Relaxed surfaces of Ba2Sr2Mn2HgO9 (P321)

Miller indices refer to the conventional cell with roughly a = 9.8 Å, c = 8.3 Å. A slab's termination, or an adsorbate's site, needn't be the most stable one. Unless it was free, the lattice is the bulk crystal's, which may come from another functional.

A (11-20) slab (18 Ba, 9 Hg, 18 Mn, 81 O and 18 Sr atoms), relaxed in r2SCAN+U with the first 48 atoms held:
144
Lattice="8.2742 0 0 0 17.0505 0 0 0 29.1617" pbc="T T F"
Sr 0 3.05 12.822
Sr 4.137 8.525 12.827
Sr 0 14.001 12.822
Sr 4.137 2.742 13
O 0.229 5.842 13.027
O 3.858 5.882 13.047
O 4.416 11.168 13.047
O 8.045 11.208 13.027
Sr 4.137 14.308 13
O 4.137 0 13.155
Sr 0 8.525 13.182
O 6.472 1.363 13.723
O 6.186 4.447 13.719
O 2.088 12.603 13.719
O 1.803 15.688 13.723
O 1.803 1.426 13.832
O 6.472 15.625 13.832
O 6.186 7.05 13.944
O 2.088 10.001 13.944
Hg 0 0 14.583
Mn 2.847 0 14.583
Mn 5.427 0 14.583
Hg 2.051 5.684 14.583
Mn 4.887 5.684 14.583
Mn 7.453 5.684 14.583
Mn 0.822 11.367 14.583
Mn 3.387 11.367 14.583
Hg 6.223 11.367 14.583
O 0.229 4.256 15.223
O 3.858 4.254 15.178
O 4.416 12.796 15.178
O 8.045 12.794 15.223
O 4.137 1.237 15.297
O 4.137 15.814 15.297
O 3.858 6.914 15.523
O 0.229 6.952 15.499
O 4.416 10.137 15.523
O 8.045 10.099 15.499
Ba 6.178 2.855 16.014
Ba 2.096 14.196 16.014
O 6.186 5.554 16.085
O 2.088 11.497 16.085
O 6.472 0.063 16.193
O 1.803 16.987 16.193
Ba 2.096 2.667 16.34
Ba 6.178 8.337 16.317
Ba 2.096 8.713 16.317
Ba 6.178 14.383 16.34
O 4.221 2.592 7.959
O 4.053 14.459 7.959
O 8.131 2.77 8.078
O 0.144 14.282 8.078
Hg 6.161 2.755 8.247
O 4.138 8.526 8.164
Hg 2.114 14.296 8.248
Sr 0.096 5.433 8.27
Sr 3.983 5.882 8.335
Sr 4.291 11.169 8.335
Sr 8.179 11.619 8.27
Sr 0 0 8.63
Sr 4.137 0.001 8.55
O 6.389 6.934 8.847
O 1.745 7.185 8.812
O 6.531 9.866 8.816
O 1.887 10.118 8.844
O 2.078 4.098 8.864
O 6.196 12.953 8.864
O 2.046 1.399 9.048
O 6.229 15.652 9.048
Mn 3.381 2.844 9.648
Mn 5.442 8.447 9.563
Hg 0 8.526 9.613
Mn 2.832 8.605 9.559
Mn 4.894 14.207 9.648
Mn 0.828 2.833 9.733
Mn 7.447 14.219 9.733
O 4.411 4.259 10.162
O 3.864 12.793 10.162
O 4.094 7.301 10.327
O 4.179 9.751 10.327
O 8.118 4.273 10.381
O 0.157 12.778 10.38
O 4.412 1.557 10.474
O 3.863 15.494 10.474
O 8.074 1.555 10.586
O 0.2 15.497 10.586
O 2.136 2.947 11.179
Ba 2.098 5.689 11.167
O 1.787 8.546 11.206
O 6.481 8.506 11.21
Ba 6.176 11.362 11.168
O 6.139 14.104 11.179
Ba 2.083 0.116 11.439
Ba 6.159 5.765 11.382
Ba 2.115 11.286 11.382
Ba 6.192 16.935 11.439
Sr 0.007 5.493 17.723
Sr 8.268 11.558 17.723
Sr 4.137 0 17.789
O 8.057 2.76 17.932
Sr 4.149 5.782 17.873
Sr 4.124 11.268 17.872
O 0.217 14.287 17.932
O 4.446 2.667 17.99
O 4.138 8.526 18.042
O 3.829 14.385 17.99
Sr 0 0 18.077
O 2.129 4.089 18.673
O 1.808 7.136 18.664
O 6.471 9.912 18.669
O 6.144 12.961 18.673
O 6.453 7.062 18.769
O 1.824 9.99 18.766
O 2.084 1.478 18.876
O 6.191 15.572 18.876
Mn 3.41 2.824 19.537
Mn 0.804 2.884 19.516
Mn 2.862 8.506 19.493
Mn 5.411 8.544 19.497
Mn 4.864 14.228 19.537
Mn 7.47 14.164 19.516
Hg 6.232 2.772 19.553
Hg 2.042 14.279 19.554
Hg 8.272 8.526 19.741
O 4.452 4.287 20.143
O 8.087 4.407 20.11
O 0.185 12.64 20.111
O 3.82 12.765 20.142
O 4.132 7.232 20.169
O 4.14 9.819 20.169
O 8.007 1.512 20.307
O 0.268 15.536 20.307
O 4.396 1.464 20.38
O 3.88 15.588 20.38
O 2.085 2.95 20.949
Ba 2.145 5.611 20.882
Ba 6.128 11.439 20.884
O 6.189 14.101 20.95
O 1.825 8.478 21.044
Ba 6.197 5.913 21.073
O 6.443 8.571 21.05
Ba 2.076 11.137 21.072
Ba 2.105 0.335 21.18
Ba 6.171 16.716 21.18

A (10-10) slab (12 Ba, 6 Hg, 12 Mn, 54 O and 12 Sr atoms), relaxed in r2SCAN+U:
96
Lattice="8.2742 0 0 0 9.8441 0 0 0 32.8673" pbc="T T F"
O 4.046 8.879 8.104
O 0.15 9.081 8.053
Hg 2.111 9.183 8.143
O 6.211 0.816 8.305
Ba 2.109 3.116 9.276
Mn 4.926 0.025 9.446
Mn 7.486 0.094 9.446
Ba 6.178 3.035 9.413
O 3.928 1.585 9.529
Sr 8.214 7.03 9.476
O 6.231 8.406 9.465
O 0.166 1.69 9.63
Sr 4.29 6.872 9.695
O 1.885 5.736 10.505
O 4.225 4.327 10.688
O 6.534 5.767 10.731
O 6.192 0.762 10.825
O 0.238 9.019 10.798
O 3.925 9.052 10.811
O 1.953 3.215 11.871
Mn 2.887 4.878 11.927
Sr 0.057 1.381 12.143
Sr 4.092 1.579 12.115
O 6.587 3.429 12.131
Mn 5.452 4.976 12.092
O 4.117 6.362 12.128
Ba 6.205 8.215 12.146
Hg 0.02 4.856 12.207
Ba 2.106 8.161 12.363
O 4.14 4.141 13.203
O 1.732 5.594 13.344
O 6.354 5.819 13.541
O 2.101 0.625 13.711
O 4.433 8.888 13.918
O 8.044 8.927 13.867
Ba 2.136 3.174 14.739
O 4.422 1.538 14.852
O 8.069 1.587 14.889
Sr 4.181 6.511 14.869
Ba 6.17 3.504 14.954
Mn 0.826 0.021 15.077
Mn 3.389 0.008 15.096
Hg 6.228 0.058 15.143
Sr 8.241 6.727 15.243
O 2.084 8.346 15.225
O 2.095 0.913 16.295
O 0.236 4.349 16.333
O 3.87 4.395 16.298
O 8.039 9.269 16.535
O 6.18 5.837 16.574
O 4.404 9.309 16.566
Sr 0.034 1.805 17.623
O 6.19 3.425 17.64
Hg 2.046 4.978 17.724
Mn 4.885 4.93 17.772
Mn 7.448 4.944 17.791
Ba 2.104 8.424 17.913
Sr 4.095 1.583 17.997
O 0.206 6.509 17.981
O 3.851 6.458 18.025
Ba 6.139 8.095 18.128
O 3.841 3.959 18.944
O 0.23 4.003 19
O 6.173 5.545 19.158
O 1.921 0.895 19.327
O 6.542 0.672 19.523
O 4.135 9.064 19.663
Ba 6.168 3.238 20.503
O 4.158 1.439 20.74
Ba 2.069 3.292 20.72
Sr 8.217 6.302 20.723
O 1.688 8.35 20.737
Hg 8.255 9.776 20.658
Mn 2.823 0.053 20.776
Sr 4.183 6.502 20.752
Mn 5.387 9.799 20.94
O 6.322 8.137 20.996
O 2.082 5.684 22.042
O 1.742 0.844 22.137
O 4.349 4.13 22.055
O 8.036 4.096 22.069
O 4.05 9.246 22.178
O 6.39 0.812 22.362
Sr 3.984 1.949 23.172
O 8.108 6.611 23.237
O 4.346 6.506 23.339
Sr 0.06 2.107 23.39
O 2.043 3.484 23.401
Mn 3.348 4.946 23.42
Mn 0.789 5.015 23.421
Ba 2.097 7.956 23.453
Ba 6.167 8.037 23.591
O 2.063 5.737 24.562
Hg 6.164 4.261 24.722
O 4.229 3.956 24.762
O 8.125 4.158 24.814

A (10-11) slab (12 Ba, 6 Hg, 12 Mn, 54 O and 12 Sr atoms), relaxed in r2SCAN+U with the first 34 atoms held:
96
Lattice="9.8441 0 0 4.9221 11.8804 0 0 0 27.6785" pbc="T T F"
Sr 8.261 6.676 11.85
O 0.916 0.934 11.978
O 3.387 6.942 11.981
Hg 9.844 3.113 12.402
Ba 6.353 3.154 12.426
O 8.984 9.292 12.565
O 10.44 5.397 12.704
Hg 9.844 11.525 12.909
Sr 13.366 11.525 12.909
O 5.518 5.773 13.115
O 4.062 1.879 13.254
Ba 11.276 8.017 13.393
Hg 4.922 8.058 13.417
O 8.309 4.229 13.838
O 5.838 10.237 13.841
Sr 3.339 4.494 13.968
O 6.532 0.946 14.159
Mn 9.844 5.088 14.437
Ba 1.734 0.97 14.545
O 8.981 6.88 14.508
O 10.784 3.489 14.556
O 13.21 9.441 14.614
Mn 4.922 1.628 14.952
O 5.636 3.414 15.017
Sr 8.083 9.337 15.034
O 9.094 11.758 15.196
O 11.347 6.086 15.279
O 9.205 0.04 15.436
Ba 6.679 5.861 15.485
Mn 4.922 10.058 15.478
O 5.563 8.303 15.718
O 3.494 2.526 15.878
Sr 8.088 2.526 15.878
O 10.485 8.631 16.038
O 13.186 10.418 8.008
O 11.296 7.137 8.332
O 5.886 9.696 8.415
Sr 8.062 10.7 8.407
O 8.978 1.092 8.65
Mn 4.782 11.138 8.626
Ba 6.486 7.192 8.699
O 3.436 3.511 8.893
O 10.424 9.589 9.027
Mn 9.87 7.684 9.119
O 8.954 6.093 9.247
O 1.48 0.301 9.349
Sr 8.2 3.541 9.323
Ba 6.682 0.145 9.444
O 4.309 6.086 9.527
O 5.807 2.643 9.64
Sr 12.842 8.58 9.629
Mn 4.83 4.159 9.672
O 8.303 8.704 9.883
Ba 11.628 5.229 10.084
O 10.441 2.878 10.172
Mn 9.859 1.119 10.317
O 14.13 11.084 10.393
O 6.461 5.112 10.505
O 9.018 11.335 10.583
Sr 3.031 1.812 10.682
O 10.483 7.792 10.815
Mn 9.776 9.602 10.82
O 8.268 1.684 11.212
O 5.865 7.687 11.212
O 4.098 4.249 11.349
Mn 4.929 6.096 11.365
Ba 6.612 10.204 11.385
O 11.375 10.303 11.588
O 9.22 5.025 16.339
Mn 9.809 6.946 16.267
O 4.12 5.107 16.435
Ba 11.571 11.022 16.369
O 6.431 10.868 16.47
O 5.61 1.615 16.796
Mn 4.941 3.449 16.772
Sr 3.273 7.555 16.761
O 0.827 1.649 17.023
O 8.213 7.515 17.099
Ba 1.693 4.043 17.171
O 13.975 10.052 17.226
Mn 9.82 0.043 17.269
O 6.575 4.056 17.547
Sr 3.209 0.538 17.638
O 8.244 0.801 17.842
O 10.639 6.804 18.032
Ba 6.292 9.107 18.442
Hg 10.053 8.76 18.546
O 4.161 3.248 18.562
Sr 8.386 5.407 18.577
O 9.468 10.665 18.589
O 4.773 7.186 18.915
Hg 4.491 5.243 19.004
O 5.808 11.792 18.994
Ba 6.596 2.035 19.227
Hg 9.95 1.708 19.594
O 8.881 3.395 19.739

A (01-11) slab (12 Ba, 6 Hg, 12 Mn, 54 O and 12 Sr atoms, net moment 1.6 μB), relaxed in r2SCAN+U with the first 41 atoms held:
96
Lattice="9.8441 0 0 -4.9221 11.8804 0 0 0 28.3842" pbc="T T F"
O 6.478 3.997 11.979
Mn 0 7.745 11.989
O 3.982 9.995 11.993
Sr 1.761 3.574 12.071
O -0.714 9.531 12.054
O 0.86 6.04 12.189
Ba 3.491 0.234 12.391
Hg 0 0.256 12.433
O -0.641 2.549 12.747
Sr -3.166 8.644 12.915
O 1.428 8.644 12.915
O 4.282 2.859 13.084
Ba -1.431 5.174 13.439
Hg 4.922 5.152 13.397
O 0.86 11.248 13.641
Sr 6.683 1.834 13.76
O 3.982 7.294 13.838
O -0.714 7.757 13.777
Mn 0 9.543 13.841
O 1.556 1.411 13.851
Mn 0 2.256 14.494
O 0.864 4.026 14.542
Ba 3.188 9.93 14.51
O -1.61 10.315 14.547
O 8.929 0.615 14.624
O 6.458 6.553 14.556
Sr 1.583 6.676 14.825
O 8.342 3.232 15.313
Mn 4.922 7.127 15.433
O 5.561 9.012 15.413
Ba 3.165 3.019 15.531
O 0.751 9.247 15.584
O 4.327 5.385 15.69
Sr -3.522 11.525 15.884
Hg 0 11.525 15.884
O -0.596 5.785 16.078
O 5.673 1.924 16.184
Ba -1.757 8.151 16.237
Mn 0 4.043 16.336
O 0.639 2.158 16.355
O 3.42 7.939 16.455
O 3.801 1.648 8.057
O 6.586 7.457 8.232
Ba 3.29 4.191 8.599
O -4.01 10.037 8.697
O 4.197 6.69 8.849
Mn 5.118 8.216 8.808
O 6.393 0.727 8.855
Sr 1.858 0.446 9.155
Mn 4.886 1.302 9.35
O 3.548 9.302 9.44
O 5.56 3.308 9.507
Ba -1.643 9.052 9.484
O 0.665 3.871 9.638
O -0.742 11.545 9.724
Hg 0.445 5.875 9.77
O 9.244 0.084 10.141
Ba 8.075 2.404 10.12
Sr 6.279 5.771 10.122
O 0.673 7.909 10.199
Mn 4.893 10.194 10.37
O 3.387 2.218 10.532
O 5.622 8.286 10.552
Sr 1.684 10.698 10.627
O 3.99 4.802 11.192
O -3.369 10.823 11.228
O 5.764 1.402 11.254
Mn 4.919 3.135 11.314
O -1.634 7.003 11.315
Ba 3.146 7.389 11.312
Sr 6.448 4.442 16.962
O 4.022 10.601 17.121
O 1.548 4.615 17.171
O 5.762 7.147 17.223
O 3.251 0.751 17.267
Ba 8.092 1.277 17.329
Mn 4.928 8.97 17.296
Sr 1.994 9.489 17.835
O 4.166 3.37 17.891
Mn 4.926 1.566 17.965
O -0.835 3.858 18.044
O -3.324 9.717 17.968
O 0.795 11.677 18.1
Ba 3.352 6.023 18.303
Hg -0.71 5.826 18.644
Sr 1.832 2.691 18.737
O 6.281 2.514 18.793
O -0.994 7.792 19.029
O 4.182 8.612 18.977
Ba -1.442 10.952 19.249
O 5.623 5.097 19.402
Sr 6.358 7.454 19.504
Mn 4.764 3.498 19.594
O 4.081 1.618 19.661
Hg 4.953 11.155 19.717
O 3.235 4.11 20.208
